Relaxed structures: Si/Si0.875Ge0.09375Sn0.03125 on Si(001)

Each layer is strained to the substrate's lattice, and an alloy is one quasirandom cell.

A superlattice of the two layers (Ge4Si90Sn2), relaxed in r2SCAN:
96
Lattice="7.682 0 0 0 7.682 0 0 0 32.8659" pbc="T T T"
Si 0.022 0.029 0.694
Si 3.818 0.026 0.688
Si 0.023 3.813 0.707
Si 3.818 3.816 0.689
Si 5.76 0.003 2.025
Si 5.757 3.839 2.029
Si 1.922 0.035 2.072
Si 1.924 3.806 2.077
Si 5.759 1.92 3.394
Si 1.922 5.763 3.392
Si 5.76 5.763 3.387
Si 1.923 1.92 3.454
Si 3.854 1.92 4.776
Si 7.669 1.92 4.772
Si 3.842 5.762 4.753
Si 7.681 5.762 4.75
Si 3.846 3.846 6.119
Si 7.677 3.846 6.118
Si 3.846 7.677 6.12
Si 7.677 7.678 6.118
Si 1.92 3.842 7.472
Si 5.762 3.845 7.478
Si 1.921 7.681 7.471
Si 5.761 7.678 7.477
Si 1.921 1.92 8.831
Si 5.761 1.92 8.831
Si 1.921 5.762 8.83
Si 5.761 5.762 8.831
Si 3.842 1.92 10.191
Si 7.681 1.918 10.188
Si 3.845 5.762 10.185
Si 7.679 5.764 10.182
Si 3.846 3.846 11.544
Si 7.678 3.846 11.534
Si 3.846 7.677 11.546
Si 7.678 7.677 11.545
Si 5.768 3.843 12.904
Si 1.915 3.854 12.883
Si 1.92 7.668 12.892
Si 5.762 7.68 12.914
Si 1.916 1.925 14.208
Si 5.767 1.925 14.267
Si 1.916 5.757 14.268
Si 5.767 5.757 14.274
Si 0.034 1.922 15.596
Si 3.808 1.946 15.572
Si 3.84 5.736 15.621
Si 0.002 5.761 15.645
Si 0.026 0.023 16.98
Ge 3.815 0.024 16.975
Si 0.025 3.818 16.98
Si 3.815 3.817 16.975
Si 5.785 0.12 18.295
Si 5.76 3.72 18.273
Si 1.898 0.002 18.406
Si 1.921 3.839 18.386
Si 1.918 1.924 19.756
Si 5.765 1.925 19.755
Si 1.919 5.758 19.768
Sn 5.761 5.756 19.751
Si 0.007 1.924 21.127
Si 3.834 1.92 21.123
Si 0.112 5.758 21.227
Si 3.729 5.761 21.233
Si 0.022 0.018 22.523
Si 3.819 0.023 22.532
Si 0.022 3.823 22.524
Si 3.819 3.817 22.532
Si 1.916 0.014 23.909
Si 5.766 0.019 23.862
Si 1.913 3.825 23.905
Si 5.769 3.821 23.857
Si 1.892 1.922 25.24
Si 5.791 1.923 25.237
Si 1.916 5.757 25.265
Ge 5.765 5.758 25.262
Si 0.02 1.921 26.616
Ge 3.823 1.946 26.594
Si 3.816 5.738 26.646
Si 0.024 5.762 26.664
Si 0.025 0.022 28.001
Si 0.024 3.82 27.999
Si 3.817 3.843 28.021
Ge 3.817 7.679 28.027
Si 5.793 0.108 29.33
Si 5.766 3.734 29.305
Si 1.89 0.003 29.44
Si 1.915 3.839 29.416
Si 1.915 1.926 30.79
Si 5.767 1.927 30.774
Si 1.908 5.757 30.8
Sn 5.773 5.756 30.802
Si 3.84 1.921 32.146
Si 0.001 1.928 32.157
Si 0.119 5.755 32.282
Si 3.721 5.762 32.258
